Relaxed point defects in Ca2SiO4 (I4/mmm)

Each is one defect in a periodic cell, named by the atoms that it adds and removes. Nearby atoms may have rearranged, and its site needn't be the most stable one. Unless it was free, the lattice is the bulk crystal's, which may come from another functional.

One interstitial N atom (Ca18NO36Si9, charge +1, atomic moments summing to 1.5 μB), loosely relaxed in r2SCAN:
64
Lattice="-5.3498 -5.3498 -5.8191 -5.3498 5.3498 -5.8191 5.3498 -5.3498 -5.8191" pbc="T T T"
O -5.31 -5.304 -15.672
O -3.559 -7.103 -13.452
O -3.564 -3.527 -13.453
Ca -1.783 -8.882 -13.352
Ca -5.362 -5.313 -13.356
O -7.132 -3.558 -13.435
Ca -1.782 -1.734 -13.353
Ca -1.783 -5.322 -13.334
Ca -5.206 -1.851 -13.349
O -3.574 -5.311 -11.672
O -1.783 -3.506 -11.679
Si -3.583 -7.106 -11.648
O -1.783 -7.106 -11.634
Si -7.133 -3.523 -11.647
O -5.347 -3.524 -11.641
Si -3.573 -3.525 -11.65
O -7.133 -1.7 -11.64
O -3.565 -1.742 -11.631
O -0.001 -1.742 -11.631
Si -7.133 0.049 -11.416
Ca -1.783 -5.257 -10.187
Ca -1.783 -8.842 -9.925
O 0.068 -7.113 -9.871
Ca -5.355 -5.319 -9.945
Ca -5.332 -1.773 -9.931
Ca -1.783 -1.746 -9.94
O -3.607 0.045 -9.854
O -7.133 -3.51 -9.845
O -3.555 -3.544 -9.849
O -0.011 -3.544 -9.85
O -7.132 0.036 -9.737
O -1.781 -6.228 -8.217
N -1.787 -5.064 -7.733
O -5.345 -5.325 -7.625
O 1.781 -5.325 -7.625
O -5.357 -1.753 -7.633
O -1.782 -1.766 -7.635
O -5.352 1.823 -7.634
Ca -3.636 -3.449 -7.534
Ca 0.068 -3.449 -7.534
Ca -3.554 0.037 -7.537
Ca -3.709 3.499 -7.53
O -3.515 -5.312 -5.861
O -0.052 -5.312 -5.864
O -3.554 -1.745 -5.858
O -0.013 -1.745 -5.857
O -5.341 0.038 -5.853
Si -5.353 -5.306 -5.825
Si 1.787 -5.306 -5.826
O 3.566 -5.306 -5.806
O -5.342 -3.537 -5.841
O -1.783 -3.548 -5.787
O 1.775 -3.537 -5.841
Si -5.333 -1.756 -5.829
Si -1.783 -1.737 -5.824
O -1.783 0.038 -5.813
Si -5.343 1.825 -5.831
O -3.568 1.826 -5.822
Ca -3.587 -3.497 -4.116
Ca 0.02 -3.497 -4.116
O 1.716 -1.763 -4.051
Ca -3.561 0.031 -4.126
Ca -3.584 3.576 -4.111
O -1.784 -1.75 -4.02

One interstitial N atom (Ca18NO36Si9, charge +3), loosely relaxed in r2SCAN:
64
Lattice="-5.3498 -5.3498 -5.8191 -5.3498 5.3498 -5.8191 5.3498 -5.3498 -5.8191" pbc="T T T"
O -3.563 -3.55 -13.535
O -7.026 -3.586 -13.43
Ca -5.298 -1.811 -13.353
Ca -1.738 -1.753 -13.354
Ca -1.736 -5.387 -13.335
Si -3.539 -3.567 -11.877
O -7.11 -1.692 -11.789
O -1.784 -7.184 -11.719
Si -7.114 -3.569 -11.659
Si 0.006 -7.138 -11.627
O -3.557 -5.3 -11.618
O -5.258 -3.562 -11.554
O -1.821 -3.576 -11.593
O -3.55 -1.849 -11.569
O -8.84 -0.014 -11.625
O -1.788 -0.006 -11.609
Si -0.02 -0.024 -11.603
O -0.031 -8.927 -11.524
Si -7.112 -0.004 -11.363
Ca -1.683 -5.558 -10.213
O -3.53 -7.134 -9.86
O 0.111 -3.592 -9.884
O -7.119 -3.484 -9.881
Ca -5.317 -1.8 -9.906
Ca -1.69 -1.676 -9.944
O -3.636 -0.007 -9.862
O -0.037 -7.106 -9.821
O 0.038 -0.038 -9.825
O -7.059 -0.064 -9.719
O -3.537 -3.737 -9.434
N -2.31 -3.697 -8.983
O -2.048 -4.702 -8.182
O 1.801 -5.409 -7.606
O -5.342 -5.326 -7.572
O -5.302 -1.845 -7.602
O -1.81 -1.765 -7.572
O 1.76 -1.76 -7.62
O -5.371 1.809 -7.616
Ca 3.562 -3.587 -7.539
Ca 0.051 -3.521 -7.541
Ca -3.554 -0.009 -7.529
Ca -0.007 -0.027 -7.526
Ca -3.611 3.557 -7.528
Ca -3.752 -3.523 -7.188
O -0.068 -5.349 -5.937
O -5.324 -0.011 -5.882
O -3.526 1.799 -5.893
Si 1.788 -5.356 -5.827
O -1.783 -3.624 -5.802
O 1.769 -3.586 -5.843
Si -1.769 -1.775 -5.773
O 0.004 -1.793 -5.814
Si 1.768 -1.821 -5.845
O -1.758 0.001 -5.79
Si -5.311 1.788 -5.832
O -5.339 3.566 -5.821
O -3.564 -1.781 -5.733
Ca 3.549 -3.577 -4.097
Ca -3.589 -3.544 -4.088
Ca 0.05 -3.54 -4.086
Ca -3.555 0.017 -4.107
Ca -0.014 -0.048 -4.1
Ca -3.575 3.519 -4.099
O -1.745 -1.807 -4.005

One interstitial N atom (Ca18NO36Si9, charge -2, atomic moments summing to 0.7 μB), loosely relaxed in r2SCAN:
64
Lattice="-5.3498 -5.3498 -5.8191 -5.3498 5.3498 -5.8191 5.3498 -5.3498 -5.8191" pbc="T T T"
O -5.323 -5.348 -15.661
O -3.557 -7.104 -13.437
Ca -5.335 -5.333 -13.358
O -3.498 -3.577 -13.446
Ca -8.898 -1.781 -13.352
Ca -5.326 -1.8 -13.357
Ca -1.785 -5.316 -13.311
Ca -1.78 -1.797 -13.322
O -5.39 -3.572 -11.806
O -1.783 -7.151 -11.657
O -3.564 -1.769 -11.688
O -0.023 -8.917 -11.629
O -3.57 -5.344 -11.613
Si -7.131 -3.562 -11.649
Si -3.605 -3.551 -11.621
O -5.335 0.007 -11.606
Si -3.561 -0.005 -11.634
O -1.782 0.003 -11.632
Si -0.007 -0.01 -11.637
O -1.782 -3.569 -11.542
O -7.137 -1.817 -11.5
Ca -1.767 -5.472 -9.911
Ca -5.358 -5.327 -9.936
O -3.931 -3.46 -9.933
O 0.342 -3.498 -9.92
Ca -8.89 -1.757 -9.931
Ca -5.386 -1.743 -9.928
O 0.026 -7.16 -9.841
O -7.132 -3.566 -9.801
Ca -1.781 -1.909 -9.817
O -3.563 -0.001 -9.831
O -7.146 0.063 -9.837
N -1.87 -3.763 -8.675
O -1.788 1.786 -7.675
O 1.799 -5.341 -7.631
Ca 0 -3.568 -7.597
Ca -3.678 -3.55 -7.574
O -5.375 -1.752 -7.622
O -1.752 -1.451 -7.554
O -5.411 1.778 -7.626
O -1.712 -5.694 -7.537
Ca 3.552 -3.568 -7.519
Ca -3.557 0.016 -7.535
O -3.528 1.783 -5.974
O -1.778 -3.562 -5.892
O -5.343 3.576 -5.856
Si -1.773 -5.372 -5.843
O -3.566 -5.345 -5.845
O 1.801 -3.566 -5.814
Si -5.345 -1.781 -5.823
O -3.568 -1.779 -5.83
Si -1.778 -1.751 -5.844
O 0.007 -1.776 -5.802
Si 1.776 -1.785 -5.82
O -5.34 0.003 -5.807
Si -5.309 1.794 -5.805
O -1.786 0.038 -5.685
Ca -3.54 -3.565 -4.149
Ca -0.016 -3.56 -4.139
Ca 3.566 -3.593 -4.124
Ca -3.551 0.016 -4.115
O -1.788 -1.831 -4.017
O 1.777 -1.812 -4.012
O -0.032 0 -1.815

One interstitial N atom (Ca18NO36Si9, charge +2, atomic moments summing to 0.8 μB), loosely relaxed in r2SCAN:
64
Lattice="-5.3498 -5.3498 -5.8191 -5.3498 5.3498 -5.8191 5.3498 -5.3498 -5.8191" pbc="T T T"
O -3.559 -3.532 -13.51
O -7.023 -3.583 -13.431
Ca -5.3 -1.804 -13.352
Ca -8.941 -1.746 -13.361
Ca -1.735 -5.374 -13.338
Ca -1.74 -1.762 -13.341
Si -3.538 -3.575 -11.828
O -7.112 -1.681 -11.791
O -1.776 -7.183 -11.73
O -3.551 -5.321 -11.662
Si -7.108 -3.557 -11.652
O -5.27 -3.557 -11.559
O -1.806 -3.576 -11.602
O -3.551 -1.841 -11.552
O -8.852 -0.001 -11.599
Si -3.562 -0.005 -11.641
O -1.791 -0.007 -11.594
Si -0.019 -0.019 -11.596
O -0.023 -8.926 -11.543
Si -7.116 0.012 -11.376
Ca -1.674 -5.549 -10.212
O -3.526 -7.151 -9.872
O 0.139 -3.588 -9.883
O -7.123 -3.444 -9.868
Ca -5.308 -1.802 -9.896
Ca -1.703 -1.735 -9.908
O -3.641 0.009 -9.854
O -0.021 -7.11 -9.832
O 0.022 -0.027 -9.817
O -7.055 -0.053 -9.724
O -3.598 -3.77 -9.528
N -2.333 -3.816 -8.98
O -2.155 -4.925 -8.158
O 1.811 -5.423 -7.606
O -5.354 -5.335 -7.567
Ca -0.022 -3.529 -7.554
O -5.302 -1.825 -7.606
O 1.752 -1.781 -7.63
O -1.771 -1.695 -7.55
O -5.365 1.816 -7.618
Ca 3.559 -3.586 -7.537
Ca -3.53 0.004 -7.526
Ca -0.012 -0.023 -7.522
Ca -3.721 -3.507 -7.235
O -0.063 -5.346 -5.936
O 1.768 -3.589 -5.857
Si 1.768 -1.82 -5.855
O -5.308 -0.005 -5.886
O -3.517 1.816 -5.905
O -1.776 -3.614 -5.8
Si -5.331 -1.791 -5.82
Si -1.761 -1.752 -5.781
O 0.009 -1.785 -5.797
Si -5.298 1.798 -5.832
O -5.339 3.57 -5.81
O -3.554 -1.771 -5.742
O -1.757 0.028 -5.738
Ca 3.554 -3.574 -4.102
Ca -3.585 -3.532 -4.09
Ca 0.05 -3.529 -4.092
Ca -3.548 0.025 -4.105
Ca 0.007 -0.042 -4.093
Ca -3.579 3.53 -4.098
O -1.751 -1.804 -3.998

One interstitial N atom (Ca48NO96Si24, atomic moments summing to 0.8 μB), relaxed in r2SCAN:
169
Lattice="-10.6996 7.1331 0 -10.6996 -7.1331 0 0 7.1331 11.6383" pbc="T T T"
O -12.487 -3.567 0.001
O -3.568 1.784 0
Ca -16.055 -1.796 1.699
Ca -12.488 -1.785 1.699
Ca -8.932 -1.789 1.695
Ca -5.449 -1.678 1.702
Ca -16.159 1.655 1.703
Ca -12.421 1.747 1.701
Ca -19.634 1.789 1.695
Ca -8.917 1.789 1.701
Ca -5.354 1.791 1.699
Ca -1.787 1.785 1.699
N -14.052 3.592 1.747
Ca -8.917 5.343 1.701
Ca -12.415 5.395 1.704
O -14.274 -3.566 1.807
O -10.7 -3.567 1.801
O -7.218 -3.567 1.778
O -17.862 -0.026 1.798
O -14.274 -0.002 1.801
O -10.697 0.001 1.803
O -7.156 0.02 1.8
O -3.573 -0.005 1.798
O -10.697 3.567 1.794
O -7.135 3.567 1.805
O -10.694 7.135 1.801
O -15.226 3.537 2.401
O -12.481 -1.782 4.004
O -8.907 -1.778 4.006
O -19.605 1.777 4.007
O -12.468 1.781 4.029
O -8.924 1.791 4.013
O -5.352 1.78 4.012
O -1.782 1.781 4.006
O -8.925 5.342 4.014
O -12.464 5.358 4.034
O -5.354 5.353 4.013
O -16.09 5.461 4.049
Ca -10.69 -3.567 4.113
Ca -14.274 0.002 4.119
Ca -10.694 -0.004 4.119
Ca -7.142 0.019 4.127
O -16.101 1.664 4.054
Ca -17.786 3.564 4.09
Ca -10.7 3.567 4.119
Ca -7.14 3.566 4.118
Ca -3.564 3.567 4.116
Ca -14.272 7.133 4.119
Ca -10.693 7.138 4.121
Ca -7.146 7.111 4.129
Ca -14.171 3.575 4.257
Si -12.479 -1.787 5.813
O -10.695 -1.784 5.807
Si -8.911 -1.788 5.813
O -12.479 -0.008 5.82
O -8.915 0.001 5.818
O -17.841 1.779 5.841
Si -16.061 1.762 5.82
O -14.261 1.778 5.829
Si -12.469 1.768 5.839
O -10.694 1.773 5.83
Si -8.917 1.785 5.824
O -7.136 1.791 5.82
Si -5.35 1.787 5.826
O -3.563 1.79 5.817
O -19.609 3.567 5.806
O -16.045 3.567 5.783
O -8.924 3.566 5.824
O -5.352 3.566 5.809
O -1.777 3.566 5.808
Si -8.917 5.347 5.826
O -7.137 5.341 5.821
Si -5.35 5.345 5.827
O -3.563 5.343 5.816
O -17.839 5.354 5.835
Si -16.06 5.371 5.82
O -14.26 5.358 5.834
Si -12.467 5.368 5.842
O -10.693 5.36 5.834
O -12.477 7.143 5.825
O -8.915 7.131 5.82
Si -12.478 8.92 5.815
O -10.694 8.918 5.808
Si -8.911 8.921 5.816
O -12.453 3.568 5.862
O -5.35 7.11 5.872
O -16.05 7.154 5.868
Ca -14.266 -0.008 7.521
Ca -10.694 -0.008 7.518
Ca -7.137 0.002 7.52
Ca -17.833 3.566 7.511
Ca -14.269 3.566 7.53
Ca -10.696 3.566 7.527
Ca -7.132 3.566 7.524
Ca -3.562 3.566 7.507
Ca -14.266 7.142 7.524
Ca -10.693 7.142 7.521
Ca -7.137 7.129 7.521
Ca -10.694 10.7 7.51
O -16.048 1.801 7.626
O -12.476 1.765 7.636
O -8.912 1.782 7.631
O -5.351 1.81 7.634
O -19.627 5.349 7.623
O -16.049 5.332 7.626
O -8.911 5.35 7.633
O -5.35 5.32 7.635
O -1.777 5.344 7.621
O -12.475 5.369 7.639
O -12.476 8.924 7.623
O -8.93 8.917 7.626
O -10.704 0.001 9.821
O -14.27 3.566 9.831
O -10.723 3.568 9.824
O -7.138 3.565 9.828
O -17.841 7.123 9.819
O -14.268 7.132 9.829
O -10.704 7.132 9.824
O -7.142 7.142 9.82
O -3.567 7.142 9.825
O -14.266 10.693 9.79
O -10.675 10.7 9.812
O -7.13 10.697 9.825
Ca -12.486 1.784 9.932
Ca -8.922 1.788 9.93
Ca -19.62 5.34 9.923
Ca -16.051 5.346 9.93
Ca -8.923 5.346 9.931
Ca -12.485 5.35 9.935
Ca -5.367 5.359 9.929
Ca -1.768 5.362 9.919
Ca -16.065 8.907 9.93
Ca -12.469 8.903 9.922
Ca -8.92 8.925 9.925
Ca -5.351 8.919 9.93
Si -14.262 10.701 11.53
Si -10.697 0.004 11.624
O -10.704 1.782 11.631
Si -14.267 3.566 11.636
Si -10.705 3.566 11.628
O -8.933 3.566 11.602
Si -7.14 3.566 11.634
O -5.348 3.571 11.614
O -17.844 5.343 11.627
O -14.268 5.348 11.636
O -10.705 5.351 11.633
O -7.146 5.36 11.627
O -3.57 5.356 11.612
O -19.623 7.13 11.624
Si -17.852 7.116 11.617
O -16.062 7.114 11.626
Si -14.27 7.132 11.633
O -12.483 7.133 11.635
Si -10.698 7.13 11.627
O -8.923 7.136 11.628
Si -7.149 7.146 11.62
O -5.361 7.148 11.627
Si -3.569 7.134 11.629
O -1.781 7.135 11.632
O -17.844 8.905 11.629
O -14.275 8.914 11.634
O -10.696 8.914 11.628
O -7.142 8.921 11.63
O -12.466 10.699 11.578
Si -10.696 10.7 11.618
O -8.917 10.699 11.634
Si -7.138 10.699 11.631
O -5.353 10.699 11.636
O -10.695 12.487 11.627

One interstitial Co atom (Ca18CoO36Si9, charge +3, atomic moments summing to 2 μB), loosely relaxed in r2SCAN:
64
Lattice="-5.3498 -5.3498 -5.8191 -5.3498 5.3498 -5.8191 5.3498 -5.3498 -5.8191" pbc="T T T"
O -5.308 -5.277 -15.663
O -3.578 -7.105 -13.449
O -3.418 -3.576 -13.352
Ca -5.307 -5.355 -13.332
Ca -1.783 -5.411 -13.342
Ca -5.308 -1.798 -13.332
Ca -1.782 -1.741 -13.343
O -1.783 -7.243 -11.691
O -7.133 -1.757 -11.749
O -3.526 -5.361 -11.564
O -0.04 -5.361 -11.564
O -5.321 -3.576 -11.626
Si -3.591 -3.577 -11.625
O -3.526 -1.793 -11.565
O -0.04 -1.793 -11.564
Si -7.132 0.011 -11.598
O -1.783 -3.578 -11.23
Ca -1.783 -5.898 -9.95
Ca -8.885 -1.761 -9.932
Ca -5.38 -1.761 -9.932
Ca -1.783 -1.262 -9.945
O 0.041 -7.228 -9.843
O -7.133 -0.048 -9.826
O -3.609 0.073 -9.843
O -3.588 -3.574 -9.724
O 0.021 -3.575 -9.724
Co -1.783 -3.586 -9.396
O -1.783 -5.153 -7.806
O -1.782 -1.987 -7.791
O 1.771 -5.398 -7.629
Ca 3.567 -3.577 -7.568
O -5.337 -1.755 -7.63
O -1.783 1.773 -7.638
Ca -3.608 -0.005 -7.513
O -5.497 1.773 -7.533
Ca -3.608 3.55 -7.512
Ca -3.642 -3.575 -7.423
Ca 0.077 -3.576 -7.423
O -3.54 -5.376 -5.851
O -0.025 -5.376 -5.851
Si -5.318 -5.332 -5.852
Si 1.752 -5.332 -5.852
O 3.567 -5.263 -5.869
O -5.31 -3.578 -5.859
O 1.744 -3.578 -5.859
Si -5.317 -1.823 -5.853
Si 1.751 -1.823 -5.853
O -1.783 -0.044 -5.926
Si -1.783 1.773 -5.858
O -1.783 -3.578 -5.766
O -3.542 -1.778 -5.849
Si -1.783 -1.814 -5.787
O -0.024 -1.778 -5.85
Si -5.324 1.773 -5.805
O -3.595 1.773 -5.807
Ca -3.551 -3.575 -4.078
Ca -0.015 -3.575 -4.078
Ca 3.567 -3.579 -4.134
Ca -3.535 -0.044 -4.114
Ca -0.032 -0.044 -4.114
O -1.783 1.774 -4.079
O 1.743 -1.879 -4.024
O -1.783 -1.757 -4.009
O 0.014 -0.049 -1.811

One interstitial Co atom (Ca18CoO36Si9, charge +1, atomic moments summing to 2 μB), loosely relaxed in r2SCAN:
64
Lattice="-5.3498 -5.3498 -5.8191 -5.3498 5.3498 -5.8191 5.3498 -5.3498 -5.8191" pbc="T T T"
O -5.326 -5.354 -15.653
O -3.494 -7.113 -13.449
Ca -1.784 -5.33 -13.373
O -3.576 -3.568 -13.448
Ca -1.783 -1.805 -13.371
Ca -5.34 -5.327 -13.345
Ca -5.34 -1.806 -13.345
O -1.783 -3.568 -11.662
O -0.076 -8.917 -11.606
Si -3.547 -7.11 -11.62
O -1.783 -7.111 -11.61
Si -0.02 -7.11 -11.62
O -3.572 -5.343 -11.632
O -5.337 -3.568 -11.595
Si -3.554 -3.567 -11.635
Si -0.012 -3.567 -11.636
O -7.132 -1.776 -11.601
O -3.572 -1.792 -11.634
Si -3.547 -0.025 -11.62
O -1.783 -0.024 -11.61
Si -0.019 -0.025 -11.621
Ca -1.783 -5.442 -9.991
Ca -8.901 -1.752 -9.956
Ca -5.362 -1.754 -9.955
Ca -1.784 -1.694 -9.991
O -7.133 0.095 -9.906
O 0.025 -7.132 -9.833
O -3.513 -3.568 -9.79
O -0.057 -3.567 -9.789
O -3.59 -0.004 -9.834
Co -1.781 -3.569 -8.226
O -1.785 -5.521 -7.681
O -1.784 -1.616 -7.679
O 1.856 -5.371 -7.629
O -5.421 -1.762 -7.629
O -5.34 1.782 -7.63
O -1.784 1.784 -7.589
Ca -3.993 -3.566 -7.524
Ca 0.429 -3.568 -7.523
Ca 3.568 -3.567 -7.514
Ca -3.576 0.023 -7.526
Ca -3.576 3.543 -7.526
O -1.784 -3.567 -6.103
Si -1.783 -5.35 -5.882
O -3.584 -5.329 -5.872
O 0.018 -5.329 -5.872
O -3.585 -1.806 -5.871
Si -1.784 -1.785 -5.88
O 0.018 -1.806 -5.873
O 1.861 -3.568 -5.787
O -5.344 0.007 -5.813
O -1.783 -0.009 -5.784
O -3.579 1.782 -5.771
Si -1.783 1.783 -5.79
O -5.344 3.558 -5.813
Ca -3.568 -3.568 -4.14
Ca 0.002 -3.568 -4.142
Ca 3.567 -3.567 -4.088
O -1.782 -1.881 -4.085
Ca -3.552 -0.033 -4.136
Ca -0.014 -0.032 -4.136
O 1.758 -1.782 -4.015
O -1.782 1.781 -3.992
O -0.071 -0.021 -1.81

One interstitial Co atom (Ca18CoO36Si9, charge -1), loosely relaxed in r2SCAN:
64
Lattice="-5.3498 -5.3498 -5.8191 -5.3498 5.3498 -5.8191 5.3498 -5.3498 -5.8191" pbc="T T T"
O -5.299 -5.258 -15.677
O -3.468 -3.552 -13.556
O -3.528 -7.16 -13.498
Ca -1.745 -5.34 -13.352
Ca -8.92 -1.762 -13.367
Ca -1.746 -1.765 -13.351
Ca -5.359 -1.727 -13.383
Si -3.627 -3.549 -11.88
O -3.571 -5.368 -11.779
O -5.359 -3.553 -11.817
O -3.574 -1.738 -11.78
Si -3.537 -7.146 -11.701
Si -7.136 -3.553 -11.705
O -7.107 -1.774 -11.68
O -1.761 -7.14 -11.648
O 0.029 -5.319 -11.551
Si 0.025 -3.552 -11.585
O 0.035 -1.785 -11.552
O -1.778 -3.55 -11.469
Ca -1.77 -8.904 -9.991
Ca -8.862 -1.794 -9.956
O 0.047 -7.197 -9.858
O -3.546 -7.141 -9.87
Ca -1.697 -5.502 -9.907
Co -3.106 -3.556 -9.896
Ca -5.337 -1.712 -9.946
Ca -1.692 -1.607 -9.909
O -7.106 0.01 -9.854
O -3.548 0.033 -9.869
O 0.164 -3.552 -9.813
O -4.673 -3.556 -9.077
O 1.824 -5.293 -7.679
Ca -6.937 -3.553 -7.662
O -1.805 1.796 -7.702
O -1.722 -5.361 -7.614
Ca 0.033 -3.553 -7.567
O -1.721 -1.739 -7.612
O -5.381 -1.564 -7.583
Ca -0.008 -0.026 -7.565
O -5.438 1.796 -7.594
Ca -3.568 0.007 -7.549
Ca -3.457 -3.546 -7.381
O 0.033 -5.311 -5.851
Si 1.813 -5.311 -5.881
O -5.305 -3.553 -5.927
O 1.808 -3.554 -5.857
O 0.033 -1.793 -5.85
O -1.755 0.018 -5.856
O -3.559 1.795 -5.941
Si -5.325 -5.363 -5.845
Si -1.738 -5.351 -5.828
O -3.532 -5.35 -5.838
O 3.588 -5.316 -5.825
O -1.736 -3.552 -5.802
O -3.533 -1.752 -5.832
Si -1.738 -1.753 -5.827
Si -5.326 -1.742 -5.846
Ca -3.542 -3.553 -4.167
Ca 0.033 -3.555 -4.134
Ca -3.512 0.04 -4.136
Ca 0.012 -0.047 -4.124
O -1.867 1.8 -4.115
O -1.753 -1.767 -4.035
O -0.036 -0.191 -1.763

One interstitial Co atom (Ca18CoO36Si9, charge -3), loosely relaxed in r2SCAN:
64
Lattice="-5.3498 -5.3498 -5.8191 -5.3498 5.3498 -5.8191 5.3498 -5.3498 -5.8191" pbc="T T T"
O -5.243 -5.311 -15.675
O -3.54 -3.492 -13.538
Ca -1.752 -8.921 -13.372
Ca -1.704 -5.363 -13.392
Ca -5.313 -1.75 -13.324
Ca -1.787 -1.755 -13.317
O -3.552 -5.459 -11.925
O -5.436 -3.615 -11.898
O -1.66 -3.6 -11.858
Si -3.573 -3.74 -11.841
O -7.127 -1.758 -11.657
O -1.78 -7.116 -11.606
Si -0.014 -7.091 -11.626
Si -3.55 0.039 -11.576
O -3.56 -1.702 -11.48
O -1.774 0.049 -11.539
O -5.325 0.065 -11.54
Ca -5.356 -5.261 -9.966
Ca -1.744 -5.252 -9.968
Ca -8.896 -1.777 -9.999
Ca -1.796 -8.861 -9.943
O -7.117 -3.546 -9.874
O 0.033 -3.543 -9.864
Co -3.559 -3.059 -9.907
Ca -1.669 -1.697 -9.854
O -7.206 0.041 -9.852
O 0.034 -7.105 -9.835
Ca -5.429 -1.685 -9.847
O -3.551 0.267 -9.833
O -3.551 -4.717 -9.015
Ca -3.547 -6.882 -7.701
O 1.804 -1.888 -7.729
O -5.215 1.814 -7.696
O -1.895 1.82 -7.702
O -1.527 -5.387 -7.583
O 1.798 -5.42 -7.612
Ca 0.005 -3.568 -7.551
O -5.491 -1.712 -7.556
O -1.61 -1.717 -7.558
Ca -3.549 -0.106 -7.645
Ca -0.044 -0.036 -7.585
Ca -3.55 -3.398 -7.422
O 1.807 -3.563 -5.964
O -3.547 -5.317 -5.93
Si 1.8 -1.82 -5.88
Si -5.284 1.811 -5.903
Si -1.813 1.808 -5.911
Si -5.36 -5.33 -5.848
Si -1.737 -5.328 -5.847
O -5.345 -3.536 -5.82
O -1.758 -3.535 -5.816
O 0.032 -1.773 -5.794
O -3.549 -1.742 -5.809
Si -1.735 -1.743 -5.807
O -5.277 0.023 -5.834
O -1.819 0.022 -5.843
O -3.548 1.819 -5.811
O -5.307 3.593 -5.839
Ca -3.55 -3.548 -4.17
Ca 0.043 -3.506 -4.122
O 1.799 -1.892 -4.112
Ca -3.547 0.032 -4.144
O -1.783 -1.752 -4.014
O -0.218 -0.038 -1.765

One interstitial Co atom (Ca18CoO36Si9, charge -2, atomic moments summing to 0.6 μB), loosely relaxed in r2SCAN:
64
Lattice="-5.3498 -5.3498 -5.8191 -5.3498 5.3498 -5.8191 5.3498 -5.3498 -5.8191" pbc="T T T"
O -5.246 -5.307 -15.676
O -3.545 -3.491 -13.542
Ca -1.759 -8.919 -13.369
Ca -1.725 -5.366 -13.383
Ca -5.319 -1.75 -13.334
Ca -1.78 -1.755 -13.331
O -3.551 -5.415 -11.855
Si -3.557 -3.689 -11.849
O -5.4 -3.595 -11.84
O -1.698 -3.592 -11.824
Si -7.15 -3.541 -11.716
O -7.13 -1.762 -11.653
O -1.777 -7.113 -11.634
Si -0.007 -7.092 -11.636
Si -3.55 0.032 -11.581
O -3.554 -1.735 -11.484
O -5.322 0.047 -11.545
O -1.777 0.039 -11.544
Ca -1.795 -8.862 -9.95
Ca -5.379 -5.3 -9.956
Ca -1.719 -5.298 -9.956
Ca -8.897 -1.773 -9.997
O -7.129 -3.547 -9.87
O 0.037 -3.545 -9.866
Co -3.552 -3.057 -9.898
Ca -5.468 -1.692 -9.875
Ca -1.629 -1.699 -9.879
O -7.202 0.044 -9.856
O 0.03 -7.111 -9.842
O -3.551 0.222 -9.825
O -3.55 -4.701 -9.068
Ca -3.549 -6.906 -7.684
O 1.801 -1.837 -7.712
O -5.252 1.813 -7.688
O -1.852 1.817 -7.69
O -1.544 -5.387 -7.586
O 1.801 -5.43 -7.607
O -5.447 -1.715 -7.58
O -1.652 -1.718 -7.583
Ca -3.549 -0.032 -7.601
Ca -0.024 -0.025 -7.568
Ca 0.011 -3.57 -7.548
Ca -3.552 -3.424 -7.42
O 1.804 -3.561 -5.96
O -3.549 -5.315 -5.933
Si 1.801 -1.806 -5.874
Si -5.298 1.809 -5.894
Si -5.358 -5.329 -5.85
Si -1.74 -5.327 -5.849
O -5.347 -3.537 -5.828
O -1.756 -3.536 -5.828
O 0.028 -1.767 -5.817
O -3.55 -1.74 -5.817
Si -1.743 -1.743 -5.819
O -5.292 0.025 -5.84
O -1.806 0.025 -5.844
O -3.549 1.809 -5.835
O -5.313 3.588 -5.834
Ca -3.55 -3.546 -4.172
Ca 0.044 -3.51 -4.131
O 1.8 -1.893 -4.105
Ca -3.548 0.028 -4.142
O -1.778 -1.758 -4.025
O -0.206 -0.038 -1.767

One interstitial Co atom (Ca18CoO36Si9, charge +2, atomic moments summing to 2.9 μB), loosely relaxed in r2SCAN:
64
Lattice="-5.3498 -5.3498 -5.8191 -5.3498 5.3498 -5.8191 5.3498 -5.3498 -5.8191" pbc="T T T"
O -5.322 -5.285 -15.658
O -3.57 -7.113 -13.449
O -3.449 -3.577 -13.369
Ca -1.783 -5.381 -13.339
Ca -5.309 -5.343 -13.33
Ca -5.308 -1.811 -13.329
Ca -1.783 -1.773 -13.339
O -1.783 -7.232 -11.684
O -5.326 -3.577 -11.651
O -7.133 -1.77 -11.726
O -3.534 -5.372 -11.578
O -0.031 -5.372 -11.579
Si -3.562 -3.577 -11.599
Si -0.004 -3.577 -11.599
O -3.534 -1.781 -11.58
O -0.032 -1.781 -11.579
O -1.783 -3.578 -11.309
Ca -1.783 -5.846 -9.963
Ca -1.783 -1.312 -9.961
Ca -8.888 -1.777 -9.938
Ca -5.377 -1.777 -9.938
O 0.028 -7.219 -9.839
O -7.133 -0.034 -9.838
O -3.595 0.064 -9.839
O -3.656 -3.576 -9.74
O 0.091 -3.575 -9.74
Co -1.783 -3.58 -9.249
O -1.783 -5.223 -7.735
O -1.783 -1.929 -7.734
O 1.78 -5.39 -7.63
Ca 3.567 -3.577 -7.564
O -5.345 -1.762 -7.63
O -1.783 1.773 -7.646
Ca -3.607 0.007 -7.511
O -5.466 1.773 -7.55
Ca -3.608 3.539 -7.51
Ca -3.682 -3.576 -7.437
Ca 0.116 -3.576 -7.437
O 3.567 -5.272 -5.864
O -5.322 -3.577 -5.851
O 1.756 -3.577 -5.851
O -1.783 -0.034 -5.906
Si -1.783 1.773 -5.858
O -3.551 -5.371 -5.845
O -0.014 -5.371 -5.846
Si -5.322 -5.338 -5.848
Si -1.783 -5.342 -5.819
Si 1.755 -5.338 -5.848
O -1.783 -3.577 -5.793
Si -5.321 -1.815 -5.848
O -3.552 -1.783 -5.845
Si -1.783 -1.811 -5.819
O -0.014 -1.783 -5.845
Si 1.755 -1.815 -5.848
O -3.589 1.773 -5.832
Ca -3.544 -3.576 -4.086
Ca -0.022 -3.577 -4.086
Ca 3.567 -3.577 -4.131
Ca -3.538 -0.027 -4.12
Ca -0.028 -0.027 -4.119
O -1.783 1.773 -4.069
O 1.756 -1.87 -4.02
O -1.783 -1.77 -4.019
O 0.004 -0.04 -1.81
